Relaxed structures from a DFT study of gaseous POF2; name: difluorooxophosphorus

They can include metastable forms and fragments. An ion may have rearranged or come apart. Learned potentials proposed many of the starting structures.

The neutral form of POF2 (2 F, 1 O and 1 P atoms, doublet), relaxed in ωB97X-D3(BJ):
4
pbc="F F F"
P 0.227 -0.059 -0.3
O -0.484 -1.326 -0.448
F -0.668 1.222 -0.332
F 0.925 0.162 1.081

The cation of POF2 (2 F, 1 O and 1 P atoms, charge +1, singlet), relaxed in ωB97X-D3(BJ):
4
pbc="F F F"
P -0.027 -0.083 -0.033
O -0.449 -1.347 -0.528
F -0.569 1.253 -0.407
F 1.044 0.177 0.967

The anion of POF2 (2 F, 1 O and 1 P atoms, charge -1, singlet), relaxed in ωB97X-D3(BJ):
4
pbc="F F F"
P -0.413 -0.152 0.34
O -0.269 -1.266 -0.644
F -0.451 1.245 -0.57
F 1.133 0.173 0.875
